Relaxed structures from a DFT study of CH3C(CH)(CH3)NH2 adsorbed on Ni(111)

They can include metastable forms and reference structures, such as a clean host or a free molecule. Learned potentials proposed many of the starting structures, and made any amorphous part.

A slab (C4H9NNi64, net moment 38.6 μB), relaxed in rev-vdW-DF2 with the first 32 atoms held:
78
Lattice="9.8909 0 0 -4.9455 8.5658 0 0 0 22.5" pbc="T T F"
Ni 0 0 6
Ni 2.473 0 6
Ni 4.946 0 6
Ni 7.418 0 6
Ni -1.236 2.141 6
Ni 1.236 2.141 6
Ni 3.709 2.141 6
Ni 6.182 2.141 6
Ni -2.473 4.283 6
Ni 0 4.283 6
Ni 2.473 4.283 6
Ni 4.946 4.283 6
Ni -3.709 6.424 6
Ni -1.236 6.424 6
Ni 1.236 6.424 6
Ni 3.709 6.424 6
Ni 0 1.428 8.019
Ni 2.473 1.428 8.019
Ni 4.946 1.428 8.019
Ni 7.418 1.428 8.019
Ni -1.236 3.569 8.019
Ni 1.236 3.569 8.019
Ni 3.709 3.569 8.019
Ni 6.182 3.569 8.019
Ni -2.473 5.71 8.019
Ni 0 5.71 8.019
Ni 2.473 5.71 8.019
Ni 4.946 5.71 8.019
Ni -3.709 7.852 8.019
Ni -1.236 7.852 8.019
Ni 1.236 7.852 8.019
Ni 3.709 7.852 8.019
Ni 1.242 0.702 10.03
Ni 3.715 0.704 10.029
Ni 6.188 0.703 10.029
Ni 0.005 2.847 10.029
Ni 7.425 2.848 10.029
Ni 2.478 2.85 10.026
Ni 4.952 2.852 10.027
Ni -1.231 4.997 10.038
Ni 1.239 4.989 10.023
Ni 3.714 4.994 10.028
Ni 6.19 4.99 10.025
Ni 2.477 7.136 10.025
Ni 4.951 7.136 10.024
Ni 8.661 0.728 10.063
Ni -2.454 7.121 10.057
Ni -0.009 7.12 10.058
Ni 1.277 2.112 12.021
Ni 3.717 2.132 12.029
Ni 6.157 2.113 12.02
Ni 0.033 4.252 12.049
Ni 2.482 4.271 12.024
Ni 4.949 4.273 12.023
Ni 7.402 4.251 12.049
Ni 1.267 6.409 12.006
Ni 3.715 6.415 12.031
Ni 6.163 6.41 12.006
Ni -4.933 8.547 12.034
Ni 2.475 8.547 12.033
Ni -2.468 8.562 12.025
Ni 0.01 8.561 12.024
Ni 8.661 2.121 12.114
Ni -1.232 6.423 12.177
C -1.223 3.754 13.396
H -1.217 2.687 13.836
N -1.229 6.119 14.168
H -2.051 6.607 14.54
H -0.404 6.606 14.534
C -1.227 4.671 14.626
H 0.937 4.672 14.885
H 6.5 4.664 14.877
C -2.49 4.426 15.464
C 0.035 4.432 15.469
H 0.1 3.375 15.764
H 7.339 3.368 15.757
H -2.473 5.04 16.379
H 0.011 5.047 16.383

A slab (C4H9NNi64, net moment 38.6 μB), relaxed in rev-vdW-DF2 with the first 32 atoms held:
78
Lattice="9.8909 0 0 -4.9455 8.5658 0 0 0 22.5" pbc="T T F"
Ni 0 0 6
Ni 2.473 0 6
Ni 4.946 0 6
Ni 7.418 0 6
Ni -1.236 2.141 6
Ni 1.236 2.141 6
Ni 3.709 2.141 6
Ni 6.182 2.141 6
Ni -2.473 4.283 6
Ni 0 4.283 6
Ni 2.473 4.283 6
Ni 4.946 4.283 6
Ni -3.709 6.424 6
Ni -1.236 6.424 6
Ni 1.236 6.424 6
Ni 3.709 6.424 6
Ni 0 1.428 8.019
Ni 2.473 1.428 8.019
Ni 4.946 1.428 8.019
Ni 7.418 1.428 8.019
Ni -1.236 3.569 8.019
Ni 1.236 3.569 8.019
Ni 3.709 3.569 8.019
Ni 6.182 3.569 8.019
Ni -2.473 5.71 8.019
Ni 0 5.71 8.019
Ni 2.473 5.71 8.019
Ni 4.946 5.71 8.019
Ni -3.709 7.852 8.019
Ni -1.236 7.852 8.019
Ni 1.236 7.852 8.019
Ni 3.709 7.852 8.019
Ni 1.236 0.71 10.023
Ni 3.713 0.713 10.022
Ni 0.002 2.85 10.024
Ni 4.949 2.848 10.025
Ni 2.475 2.851 10.03
Ni 7.425 2.853 10.026
Ni 1.243 4.993 10.023
Ni 3.711 4.994 10.024
Ni 6.188 4.994 10.033
Ni 0.008 7.138 10.009
Ni 4.952 7.136 10.027
Ni 6.194 0.702 10.052
Ni 8.641 0.699 10.059
Ni -1.229 5.007 10.052
Ni -2.457 7.131 10.051
Ni 2.475 7.143 10.053
Ni 2.453 0.023 12.019
Ni -1.229 2.148 12.021
Ni 1.241 2.138 12.029
Ni 3.715 2.14 12.025
Ni 6.182 2.162 12.01
Ni 0.017 4.245 12.021
Ni -2.469 4.279 12.032
Ni 2.482 4.279 12.025
Ni 4.951 4.278 12.032
Ni -3.704 6.417 12.033
Ni 3.736 6.4 12.009
Ni -4.928 8.559 12.022
Ni 4.926 0.009 12.052
Ni -1.225 6.423 12.11
Ni 1.239 6.393 12.056
Ni 7.437 0.002 12.176
C 0.193 7.247 13.409
H -0.732 6.724 13.851
N 2.262 8.398 14.168
H 3.086 7.889 14.509
H 7.262 0.78 14.559
C 0.993 7.709 14.634
H 4.903 1.047 14.855
H 2.023 5.81 14.924
C 5.116 0.148 15.454
C 1.383 6.499 15.496
H -0.792 8.269 15.744
H 0.484 5.946 15.803
H 5.657 0.434 16.37
H 1.915 6.827 16.404

A slab (C4H9NNi64, net moment 38.6 μB), relaxed in rev-vdW-DF2 with the first 32 atoms held:
78
Lattice="9.8909 0 0 -4.9455 8.5658 0 0 0 22.5" pbc="T T F"
Ni 0 0 6
Ni 2.473 0 6
Ni 4.946 0 6
Ni 7.418 0 6
Ni -1.236 2.141 6
Ni 1.236 2.141 6
Ni 3.709 2.141 6
Ni 6.182 2.141 6
Ni -2.473 4.283 6
Ni 0 4.283 6
Ni 2.473 4.283 6
Ni 4.946 4.283 6
Ni -3.709 6.424 6
Ni -1.236 6.424 6
Ni 1.236 6.424 6
Ni 3.709 6.424 6
Ni 0 1.428 8.019
Ni 2.473 1.428 8.019
Ni 4.946 1.428 8.019
Ni 7.418 1.428 8.019
Ni -1.236 3.569 8.019
Ni 1.236 3.569 8.019
Ni 3.709 3.569 8.019
Ni 6.182 3.569 8.019
Ni -2.473 5.71 8.019
Ni 0 5.71 8.019
Ni 2.473 5.71 8.019
Ni 4.946 5.71 8.019
Ni -3.709 7.852 8.019
Ni -1.236 7.852 8.019
Ni 1.236 7.852 8.019
Ni 3.709 7.852 8.019
Ni 1.239 0.713 10.024
Ni 3.717 0.714 10.025
Ni 7.423 2.848 10.009
Ni 0.007 2.851 10.023
Ni 2.478 2.855 10.03
Ni 4.949 2.852 10.023
Ni 1.242 4.998 10.024
Ni 3.713 4.998 10.023
Ni -2.467 7.134 10.033
Ni 0.006 7.134 10.026
Ni 4.951 7.133 10.027
Ni 6.198 0.709 10.052
Ni 8.651 0.708 10.053
Ni -1.242 4.985 10.052
Ni 6.196 4.987 10.051
Ni 2.479 7.157 10.059
Ni 1.245 2.135 12.025
Ni 3.713 2.137 12.026
Ni 0.041 4.287 12.02
Ni 2.478 4.28 12.029
Ni 4.917 4.288 12.019
Ni -3.7 6.423 12.033
Ni -1.232 6.423 12.032
Ni 1.234 6.414 12.021
Ni 3.724 6.412 12.022
Ni -4.911 8.554 12.011
Ni -2.466 8.563 12.032
Ni -0.019 8.555 12.009
Ni -1.207 2.153 12.054
Ni 6.165 2.154 12.055
Ni -2.466 4.273 12.11
Ni 2.481 8.547 12.176
C 7.423 2.631 13.41
H 7.418 3.693 13.853
N 7.421 0.262 14.168
H 1.642 8.347 14.522
H 3.289 8.327 14.543
C 7.432 1.706 14.634
H -0.293 1.69 14.868
H 5.271 1.723 14.91
C 8.705 1.938 15.462
C 6.18 1.95 15.489
H -1.111 2.995 15.755
H 6.127 3.005 15.794
H 6.204 1.327 16.398
H 8.687 1.324 16.378
